Relaxed structures: amorphous Hf0.7Ta0.3O1.31N0.56 on GaN

The learned potential PET-MAD made the insulator by melting and quenching. DFT then relaxed each cell, the stacks only partly.

A periodic stack with two interfaces, and hydrogen caps where the channel is cut (Ga120H18Hf26N143O54Ta11), relaxed in r2SCAN:
372
Lattice="9.5674 5.5237 0 -9.5674 5.5237 0 0 0 44.5164" pbc="T T T"
Ga -6.425 5.51 0.047
Ga -0.041 5.538 0.008
Ga -1.641 2.79 0.068
Ga 1.55 2.797 0.081
Ga 6.331 5.507 0.087
N -0.046 1.839 0.635
N 3.132 1.837 0.643
N 7.955 4.611 0.615
N -3.252 7.378 0.642
N -0.036 7.404 0.591
N 3.162 7.377 0.638
N 6.335 7.372 0.634
N 1.533 10.136 0.609
N -4.817 4.615 0.669
N -1.622 4.627 0.659
N 1.531 4.628 0.684
N 4.723 4.601 0.674
Ga -0.006 1.836 2.591
Ga 3.189 1.842 2.594
Ga -4.783 4.603 2.6
Ga -1.598 4.611 2.602
Ga 1.588 4.611 2.614
Ga 4.77 4.597 2.602
Ga -3.201 7.367 2.58
Ga -0.004 7.373 2.571
Ga 3.189 7.366 2.582
Ga 6.368 7.369 2.595
Ga -1.591 10.126 2.582
Ga 1.584 10.128 2.581
N 0 0 3.237
N -4.784 2.762 3.237
N -1.595 2.762 3.237
N 1.595 2.762 3.237
N 4.784 2.762 3.237
N -6.378 5.524 3.237
N -3.189 5.524 3.237
N 0 5.524 3.237
N 3.189 5.524 3.237
N 6.378 5.524 3.237
N -1.595 8.286 3.237
N 1.595 8.286 3.237
Ga 0 0 5.194
Ga -4.784 2.762 5.194
Ga -1.595 2.762 5.194
Ga 1.595 2.762 5.194
Ga 4.784 2.762 5.194
Ga -6.378 5.524 5.194
Ga -3.189 5.524 5.194
Ga 0 5.524 5.194
Ga 3.189 5.524 5.194
Ga 6.378 5.524 5.194
Ga -1.595 8.286 5.194
Ga 1.595 8.286 5.194
N -3.189 1.841 5.835
N 0 1.841 5.835
N 3.189 1.841 5.835
N -7.973 4.603 5.835
N -4.784 4.603 5.835
N -1.595 4.603 5.835
N 1.595 4.603 5.835
N 4.784 4.603 5.835
N 7.973 4.603 5.835
N -3.189 7.365 5.835
N 0 7.365 5.835
N 3.189 7.365 5.835
Ga -3.189 1.841 7.792
Ga 0 1.841 7.792
Ga 3.189 1.841 7.792
Ga -7.973 4.603 7.792
Ga -4.784 4.603 7.792
Ga -1.595 4.603 7.792
Ga 1.595 4.603 7.792
Ga 4.784 4.603 7.792
Ga 7.973 4.603 7.792
Ga -3.189 7.365 7.792
Ga 0 7.365 7.792
Ga 3.189 7.365 7.792
N 0 0 8.432
N -4.784 2.762 8.432
N -1.595 2.762 8.432
N 1.595 2.762 8.432
N 4.784 2.762 8.432
N -6.378 5.524 8.432
N -3.189 5.524 8.432
N 0 5.524 8.432
N 3.189 5.524 8.432
N 6.378 5.524 8.432
N -1.595 8.286 8.432
N 1.595 8.286 8.432
Ga 0 0 10.389
Ga -4.784 2.762 10.389
Ga -1.595 2.762 10.389
Ga 1.595 2.762 10.389
Ga 4.784 2.762 10.389
Ga -6.378 5.524 10.389
Ga -3.189 5.524 10.389
Ga 0 5.524 10.389
Ga 3.189 5.524 10.389
Ga 6.378 5.524 10.389
Ga -1.595 8.286 10.389
Ga 1.595 8.286 10.389
N -3.189 1.841 11.029
N 0 1.841 11.029
N 3.189 1.841 11.029
N -7.973 4.603 11.029
N -4.784 4.603 11.029
N -1.595 4.603 11.029
N 1.595 4.603 11.029
N 4.784 4.603 11.029
N 7.973 4.603 11.029
N -3.189 7.365 11.029
N 0 7.365 11.029
N 3.189 7.365 11.029
H -3.189 1.841 12.049
H 0 1.841 12.049
H 3.189 1.841 12.049
H -7.973 4.603 12.049
H -1.595 4.603 12.049
H 4.784 4.603 12.049
H -3.189 7.365 12.049
H 0 7.365 12.049
H 3.189 7.365 12.049
H -3.189 1.841 16.009
H 0 1.841 16.009
H 3.189 1.841 16.009
H -7.973 4.603 16.009
H -1.595 4.603 16.009
H 4.784 4.603 16.009
H -3.189 7.365 16.009
H 0 7.365 16.009
H 3.189 7.365 16.009
N -3.189 1.841 17.029
N 0 1.841 17.029
N 3.189 1.841 17.029
N -7.973 4.603 17.029
N -4.784 4.603 17.029
N -1.595 4.603 17.029
N 1.595 4.603 17.029
N 4.784 4.603 17.029
N 7.973 4.603 17.029
N -3.189 7.365 17.029
N 0 7.365 17.029
N 3.189 7.365 17.029
Ga 0 0 17.669
Ga -4.784 2.762 17.669
Ga -1.595 2.762 17.669
Ga 1.595 2.762 17.669
Ga 4.784 2.762 17.669
Ga -6.378 5.524 17.669
Ga -3.189 5.524 17.669
Ga 0 5.524 17.669
Ga 3.189 5.524 17.669
Ga 6.378 5.524 17.669
Ga -1.595 8.286 17.669
Ga 1.595 8.286 17.669
N 0 0 19.626
N -4.784 2.762 19.626
N -1.595 2.762 19.626
N 1.595 2.762 19.626
N 4.784 2.762 19.626
N -6.378 5.524 19.626
N -3.189 5.524 19.626
N 0 5.524 19.626
N 3.189 5.524 19.626
N 6.378 5.524 19.626
N -1.595 8.286 19.626
N 1.595 8.286 19.626
Ga -3.189 1.841 20.266
Ga 0 1.841 20.266
Ga 3.189 1.841 20.266
Ga -7.973 4.603 20.266
Ga -4.784 4.603 20.266
Ga -1.595 4.603 20.266
Ga 1.595 4.603 20.266
Ga 4.784 4.603 20.266
Ga 7.973 4.603 20.266
Ga -3.189 7.365 20.266
Ga 0 7.365 20.266
Ga 3.189 7.365 20.266
N -3.189 1.841 22.223
N 0 1.841 22.223
N 3.189 1.841 22.223
N -7.973 4.603 22.223
N -4.784 4.603 22.223
N -1.595 4.603 22.223
N 1.595 4.603 22.223
N 4.784 4.603 22.223
N 7.973 4.603 22.223
N -3.189 7.365 22.223
N 0 7.365 22.223
N 3.189 7.365 22.223
Ga 0 0 22.863
Ga -4.784 2.762 22.863
Ga -1.595 2.762 22.863
Ga 1.595 2.762 22.863
Ga 4.784 2.762 22.863
Ga -6.378 5.524 22.863
Ga -3.189 5.524 22.863
Ga 0 5.524 22.863
Ga 3.189 5.524 22.863
Ga 6.378 5.524 22.863
Ga -1.595 8.286 22.863
Ga 1.595 8.286 22.863
N 0 0 24.82
N -4.784 2.762 24.82
N -1.595 2.762 24.82
N 1.595 2.762 24.82
N 4.784 2.762 24.82
N -6.378 5.524 24.82
N -3.189 5.524 24.82
N 0 5.524 24.82
N 3.189 5.524 24.82
N 6.378 5.524 24.82
N -1.595 8.286 24.82
N 1.595 8.286 24.82
Ga -7.982 4.619 25.427
Ga -1.576 4.6 25.445
Ga -0.001 7.365 25.448
Ga 0.013 1.837 25.467
Ga 3.189 1.853 25.478
Ga -4.785 4.593 25.465
Ga 1.604 4.593 25.475
Ga 4.792 4.593 25.486
Ga -3.181 7.379 25.48
Ga 3.216 7.359 25.47
Ga 6.366 7.359 25.49
Ga -1.586 10.125 25.492
N 0.045 1.822 27.396
N 4.835 4.55 27.438
N -7.977 4.649 27.352
N -4.763 4.595 27.421
N -1.516 4.588 27.384
N 1.653 4.568 27.413
N -6.354 7.377 27.426
N 0.063 7.373 27.383
N 3.283 7.355 27.422
N 6.372 7.327 27.454
N -3.117 7.374 27.453
N -1.544 10.109 27.465
Ga -3.129 5.496 27.924
Ga 1.685 8.322 27.87
Ga -1.56 2.723 27.989
Ga -6.378 5.532 27.965
Ga 0.089 5.517 28.039
Ga 0.033 0.021 28.107
Ga 3.228 5.506 28.057
Ga 6.413 5.48 28.081
Ga -4.755 8.228 28.13
Ga -1.485 8.268 28.133
Ga -4.729 2.769 28.235
Ga 1.608 2.755 28.156
O 1.922 8.593 29.677
N -1.554 2.646 29.842
O -6.624 5.533 29.824
O -2.872 5.503 29.77
O 0.494 5.808 29.8
O 3.511 5.405 29.858
N 1.504 2.546 30.045
O 6.467 5.095 29.973
O 9.374 5.606 30.019
N -4.745 7.999 30.084
N -1.262 8.188 30.126
N -4.603 3.128 30.151
Hf 0.703 7.413 30.791
Hf -2.944 7.203 30.907
Ta -0.119 2.149 31.033
Ta -6.149 3.936 30.971
Hf -2.682 3.854 30.991
Hf 4.739 4.464 30.952
Hf -6.502 7.151 31.131
Hf -1.477 10.123 31.155
N -5.379 5.472 32.137
N 2.337 8.341 32.118
O -3.053 8.921 32.141
N -0.762 3.52 32.212
O 3.405 3.446 32.27
O -2.428 5.72 32.275
O 7.777 6.298 32.306
O 1.325 1.21 32.369
O 0.335 6.594 32.614
O 4.738 5.672 32.658
O -3.581 3.222 32.877
O -0.597 9.174 32.974
Hf 6.187 6.768 33.401
Hf -0.455 5.007 33.572
Hf -3.951 5.143 33.594
Ta 3.089 4.651 33.802
Hf 1.464 7.957 33.884
O 1.344 4.063 34.117
Ta -2.116 8.871 34.14
O 2.794 6.438 34.215
Hf -8.23 6.281 34.298
O -7.489 4.516 34.358
O -3.16 7.236 34.379
O 6.565 4.955 34.591
O -2.075 4.899 34.813
O 0.205 6.515 35.148
O 4.13 3.973 35.187
O -0.334 0.306 35.285
O -4.771 4.382 35.32
O -6.555 6.801 35.252
O 5.736 7.197 35.379
N -1.224 8.574 35.812
O 1.911 8.386 35.982
Hf -2.327 6.474 36.208
Ta -6.469 4.554 36.303
Hf 5.525 5.283 36.486
Hf 3.799 2.396 36.777
Ta -3.838 2.926 36.908
Ta 0.675 7.222 36.938
Ta -0.47 10.257 36.918
O -8.126 5.316 37.032
N -3.786 7.461 37.276
O -5.649 3.303 37.474
N -3.13 4.756 37.512
O 7.259 5.109 37.46
O -0.766 5.941 37.519
N -2.013 2.42 37.613
O 4.151 4.324 37.616
O 1.992 6.237 37.737
O 1.998 2.477 37.769
N -5.928 5.901 37.779
N 5.294 6.715 37.987
N 0.11 8.716 38.094
Hf -1.371 4.23 38.481
N -0.192 0.337 38.763
Hf -4.101 6.134 38.809
Ta -7.627 6.462 38.822
Hf 3.559 5.799 38.932
Ta 7.367 6.612 38.989
Hf -0.048 9.524 39.931
O -5.825 7.044 40.026
O -1.214 2.562 40.089
N -2.148 5.043 40.11
O -7.678 4.644 40.206
O 7.575 4.655 40.218
O 1.829 4.958 40.177
O 1.459 2.112 40.373
N 3.189 7.403 40.437
O -4.835 4.552 40.48
N 4.547 4.691 40.463
O 6.143 7.199 40.483
O -3.331 7.398 40.475
O -0.096 7.561 40.625
Hf 2.904 3.556 41.309
Hf -3.022 3.584 41.366
Hf 6.195 3.753 41.395
Ta 3.207 9.097 41.375
Hf -1.695 6.509 41.503
Hf 1.496 6.459 41.48
Hf -0.026 1.955 41.712
Hf -4.918 6.391 41.766
Hf 4.683 6.394 41.788
O -0.074 0.213 42.567
N 4.487 2.735 42.572
N -4.826 2.843 42.566
N -3.187 5.463 42.605
N 2.952 5.468 42.629
O -1.976 8.287 42.65
O 1.81 8.34 42.607
O -1.616 2.869 42.709
O 1.39 2.957 42.746
O -6.344 5.333 42.691
O -0.103 5.785 42.657
O 6.126 5.337 42.758
Ga 9.523 5.534 44.426
Ga -4.824 2.803 44.484
Ga 4.713 2.784 44.47
Ga -3.224 5.528 44.497
Ga 3.12 5.512 44.509
Ga -1.673 8.298 44.496
Ga 1.586 8.303 44.5

A periodic stack with two interfaces, and hydrogen caps where the channel is cut (Ga120H18Hf26N143O54Ta11), relaxed in r2SCAN:
372
Lattice="9.5674 5.5237 0 -9.5674 5.5237 0 0 0 44.633" pbc="T T T"
Ga 4.729 2.782 0.029
Ga 6.36 5.503 0.001
Ga -1.658 8.289 0.062
Ga 1.581 8.297 0.341
N -0.033 1.835 0.597
N -4.796 4.605 0.617
N -1.611 4.604 0.618
N 1.566 4.623 0.641
N -3.238 7.35 0.635
N 3.187 7.37 0.644
N 6.387 7.357 0.6
N 3.144 1.848 0.663
N -8 4.621 0.659
N 4.777 4.61 0.667
N -0.036 7.381 0.654
N -1.614 10.114 0.683
Ga -3.18 1.842 2.561
Ga -0.008 1.847 2.562
Ga 3.181 1.845 2.588
Ga -7.974 4.63 2.624
Ga -4.784 4.605 2.565
Ga -1.601 4.598 2.57
Ga 1.592 4.602 2.579
Ga 4.787 4.602 2.598
Ga 7.97 4.607 2.607
Ga -3.204 7.358 2.591
Ga -0.019 7.355 2.635
Ga 3.211 7.355 2.618
N 0 0 3.237
N -4.784 2.762 3.237
N -1.595 2.762 3.237
N 1.595 2.762 3.237
N 4.784 2.762 3.237
N -6.378 5.524 3.237
N -3.189 5.524 3.237
N 0 5.524 3.237
N 3.189 5.524 3.237
N 6.378 5.524 3.237
N -1.595 8.286 3.237
N 1.595 8.286 3.237
Ga 0 0 5.194
Ga -4.784 2.762 5.194
Ga -1.595 2.762 5.194
Ga 1.595 2.762 5.194
Ga 4.784 2.762 5.194
Ga -6.378 5.524 5.194
Ga -3.189 5.524 5.194
Ga 0 5.524 5.194
Ga 3.189 5.524 5.194
Ga 6.378 5.524 5.194
Ga -1.595 8.286 5.194
Ga 1.595 8.286 5.194
N -3.189 1.841 5.835
N 0 1.841 5.835
N 3.189 1.841 5.835
N -7.973 4.603 5.835
N -4.784 4.603 5.835
N -1.595 4.603 5.835
N 1.595 4.603 5.835
N 4.784 4.603 5.835
N 7.973 4.603 5.835
N -3.189 7.365 5.835
N 0 7.365 5.835
N 3.189 7.365 5.835
Ga -3.189 1.841 7.792
Ga 0 1.841 7.792
Ga 3.189 1.841 7.792
Ga -7.973 4.603 7.792
Ga -4.784 4.603 7.792
Ga -1.595 4.603 7.792
Ga 1.595 4.603 7.792
Ga 4.784 4.603 7.792
Ga 7.973 4.603 7.792
Ga -3.189 7.365 7.792
Ga 0 7.365 7.792
Ga 3.189 7.365 7.792
N 0 0 8.432
N -4.784 2.762 8.432
N -1.595 2.762 8.432
N 1.595 2.762 8.432
N 4.784 2.762 8.432
N -6.378 5.524 8.432
N -3.189 5.524 8.432
N 0 5.524 8.432
N 3.189 5.524 8.432
N 6.378 5.524 8.432
N -1.595 8.286 8.432
N 1.595 8.286 8.432
Ga 0 0 10.389
Ga -4.784 2.762 10.389
Ga -1.595 2.762 10.389
Ga 1.595 2.762 10.389
Ga 4.784 2.762 10.389
Ga -6.378 5.524 10.389
Ga -3.189 5.524 10.389
Ga 0 5.524 10.389
Ga 3.189 5.524 10.389
Ga 6.378 5.524 10.389
Ga -1.595 8.286 10.389
Ga 1.595 8.286 10.389
N -3.189 1.841 11.029
N 0 1.841 11.029
N 3.189 1.841 11.029
N -7.973 4.603 11.029
N -4.784 4.603 11.029
N -1.595 4.603 11.029
N 1.595 4.603 11.029
N 4.784 4.603 11.029
N 7.973 4.603 11.029
N -3.189 7.365 11.029
N 0 7.365 11.029
N 3.189 7.365 11.029
H -3.189 1.841 12.049
H 0 1.841 12.049
H 3.189 1.841 12.049
H -7.973 4.603 12.049
H -1.595 4.603 12.049
H 4.784 4.603 12.049
H -3.189 7.365 12.049
H 0 7.365 12.049
H 3.189 7.365 12.049
H -3.189 1.841 16.009
H 0 1.841 16.009
H 3.189 1.841 16.009
H -7.973 4.603 16.009
H -1.595 4.603 16.009
H 4.784 4.603 16.009
H -3.189 7.365 16.009
H 0 7.365 16.009
H 3.189 7.365 16.009
N -3.189 1.841 17.029
N 0 1.841 17.029
N 3.189 1.841 17.029
N -7.973 4.603 17.029
N -4.784 4.603 17.029
N -1.595 4.603 17.029
N 1.595 4.603 17.029
N 4.784 4.603 17.029
N 7.973 4.603 17.029
N -3.189 7.365 17.029
N 0 7.365 17.029
N 3.189 7.365 17.029
Ga 0 0 17.669
Ga -4.784 2.762 17.669
Ga -1.595 2.762 17.669
Ga 1.595 2.762 17.669
Ga 4.784 2.762 17.669
Ga -6.378 5.524 17.669
Ga -3.189 5.524 17.669
Ga 0 5.524 17.669
Ga 3.189 5.524 17.669
Ga 6.378 5.524 17.669
Ga -1.595 8.286 17.669
Ga 1.595 8.286 17.669
N 0 0 19.626
N -4.784 2.762 19.626
N -1.595 2.762 19.626
N 1.595 2.762 19.626
N 4.784 2.762 19.626
N -6.378 5.524 19.626
N -3.189 5.524 19.626
N 0 5.524 19.626
N 3.189 5.524 19.626
N 6.378 5.524 19.626
N -1.595 8.286 19.626
N 1.595 8.286 19.626
Ga -3.189 1.841 20.266
Ga 0 1.841 20.266
Ga 3.189 1.841 20.266
Ga -7.973 4.603 20.266
Ga -4.784 4.603 20.266
Ga -1.595 4.603 20.266
Ga 1.595 4.603 20.266
Ga 4.784 4.603 20.266
Ga 7.973 4.603 20.266
Ga -3.189 7.365 20.266
Ga 0 7.365 20.266
Ga 3.189 7.365 20.266
N -3.189 1.841 22.223
N 0 1.841 22.223
N 3.189 1.841 22.223
N -7.973 4.603 22.223
N -4.784 4.603 22.223
N -1.595 4.603 22.223
N 1.595 4.603 22.223
N 4.784 4.603 22.223
N 7.973 4.603 22.223
N -3.189 7.365 22.223
N 0 7.365 22.223
N 3.189 7.365 22.223
Ga 0 0 22.863
Ga -4.784 2.762 22.863
Ga -1.595 2.762 22.863
Ga 1.595 2.762 22.863
Ga 4.784 2.762 22.863
Ga -6.378 5.524 22.863
Ga -3.189 5.524 22.863
Ga 0 5.524 22.863
Ga 3.189 5.524 22.863
Ga 6.378 5.524 22.863
Ga -1.595 8.286 22.863
Ga 1.595 8.286 22.863
N 0 0 24.82
N -4.784 2.762 24.82
N -1.595 2.762 24.82
N 1.595 2.762 24.82
N 4.784 2.762 24.82
N -6.378 5.524 24.82
N -3.189 5.524 24.82
N 0 5.524 24.82
N 3.189 5.524 24.82
N 6.378 5.524 24.82
N -1.595 8.286 24.82
N 1.595 8.286 24.82
Ga -4.782 4.594 25.441
Ga -1.587 4.594 25.425
Ga -3.18 1.836 25.482
Ga 0.003 1.847 25.475
Ga 3.2 1.849 25.464
Ga 1.616 4.603 25.49
Ga 4.779 4.616 25.506
Ga 7.972 4.608 25.487
Ga -3.195 7.378 25.453
Ga -0.003 7.369 25.467
Ga 3.184 7.36 25.492
Ga 1.591 10.114 25.456
N -3.141 1.837 27.435
N 0.028 1.864 27.429
N -4.748 4.584 27.39
N -1.572 4.584 27.352
N -0.019 7.347 27.416
N -6.327 7.365 27.41
N -3.199 7.384 27.396
N 3.19 7.373 27.436
N -1.571 10.133 27.442
N 1.615 10.085 27.388
N 1.654 4.599 27.459
N 4.785 4.642 27.461
Ga -6.349 5.495 27.945
Ga -3.166 5.535 27.912
Ga -4.763 2.751 28.041
Ga 0.017 5.492 27.961
Ga 1.641 2.744 28.062
Ga -1.566 2.783 28.059
Ga 4.813 2.795 28.1
Ga -9.509 5.509 28.058
Ga 6.394 5.525 28.136
Ga -1.597 8.279 28.054
Ga 1.585 8.265 28.11
Ga 3.215 5.581 28.234
O -2.817 5.5 29.721
O -0.018 5.234 29.826
O -6.405 5.463 29.776
O 4.89 8.076 29.843
N 0.285 0.247 29.898
O 1.98 2.556 29.918
O 1.327 7.943 29.891
O -1.919 8.359 29.874
O -1.519 2.944 30.008
O 4.912 3.104 29.953
N 6.438 5.549 30.079
N 3.142 5.661 30.19
Ta -1.688 4.736 30.885
Ta -7.652 6.235 30.855
Hf -1.378 0.894 30.971
Hf 1.253 6.394 31.013
Hf 3.26 3.704 31.136
Ta -2.973 9.254 31.101
Hf 4.884 6.738 31.155
O -0.775 6.159 31.963
O 0.298 1.602 32.078
N 8.031 4.678 32.068
N -6.231 7.366 32.127
O -2.908 1.845 32.17
N 4.913 4.481 32.325
O -3.08 5.022 32.267
O 1.846 4.607 32.408
O -7.312 4.975 32.486
O 4.317 8.403 32.708
O 1.734 7.202 32.832
O -2.853 7.996 32.966
O -1.213 3.751 33.124
Hf -3.437 3.339 33.413
Hf -1.818 6.186 33.72
Ta -6.525 6.391 33.711
Ta -0.121 2.32 33.773
Hf 2.546 8.812 33.78
Ta 5.052 3.435 33.964
Hf -1.356 9.805 33.985
Hf 2.095 5.593 34.158
O -1.183 0.853 34.311
N 1.696 1.976 34.407
O 0.603 9.708 34.411
O 0.055 5.802 34.571
O 3.573 6.908 34.724
O -4.98 7.089 34.731
O 3.373 4.024 34.772
O -3.154 5.019 34.856
N 6.354 4.221 35.089
N -6.235 4.722 35.095
O -3.26 2.271 35.202
O -1.372 7.693 35.243
O -0.279 2.908 35.688
O 1.527 7.901 35.813
Hf 1.861 3.056 36.218
Hf -4.61 5.479 36.193
Hf -1.694 1.523 36.331
O 1.634 5.129 36.269
Hf 4.638 7.248 36.359
Hf 1.019 9.952 36.426
O 8.59 5.063 36.515
Ta 0.183 6.631 36.452
Hf -2.358 8.847 36.767
O 1.463 0.86 36.895
O -1.273 5.427 37.055
O -3.544 7.138 37.059
O -4.743 3.552 37.234
O 6.225 6.297 37.255
O -0.393 8.378 37.532
N 3.316 3.094 37.755
O -1.784 2.775 37.969
O 3.797 6.347 37.958
O -5.599 5.841 38.2
O 2.034 9.346 38.173
N 0.866 3.284 38.264
O 6.113 3.865 38.362
Ta -0.782 4.254 38.474
N 0.792 6.242 38.453
Hf 2.036 1.507 38.734
Hf 2.43 4.884 38.654
Hf -4.568 7.703 38.743
Hf -5.624 3.733 39.068
Hf 5.766 5.799 39.146
Hf 0.811 8.08 39.263
O -8.558 5.897 39.989
N 5.377 7.677 40.067
O 4.142 5.015 40.221
O 7.412 5.379 40.239
N -1.425 4.623 40.37
N -3.392 7.22 40.39
O 2.594 8.066 40.364
N 3.28 2.028 40.465
O -4.718 4.728 40.533
N 1.558 4.526 40.593
O -0.637 8.36 40.622
Hf -3.321 3.488 41.432
Hf -1.755 6.74 41.397
Hf 3.897 6.962 41.473
Ta 3.036 3.827 41.67
Ta -0.007 4.155 41.748
Hf -4.917 6.522 41.682
Hf 1.476 0.87 41.837
Ta -1.58 10.03 41.809
O -1.571 3.018 42.644
N 1.44 2.874 42.67
N -6.52 5.599 42.718
O -3.207 5.596 42.692
N -0.185 5.717 42.719
N 4.896 8.202 42.707
N -0.125 10.881 42.697
O 4.475 2.75 42.822
O 6.586 5.215 42.82
N 3.287 5.439 42.76
O -1.803 8.281 42.839
Ga -1.61 2.768 44.537
Ga -4.779 2.769 44.559
Ga 1.568 2.779 44.611
Ga -6.394 5.528 44.571
Ga -3.201 5.514 44.6
Ga -0.018 5.549 44.598
Ga 3.182 5.514 44.61
Ga 9.514 5.499 44.609
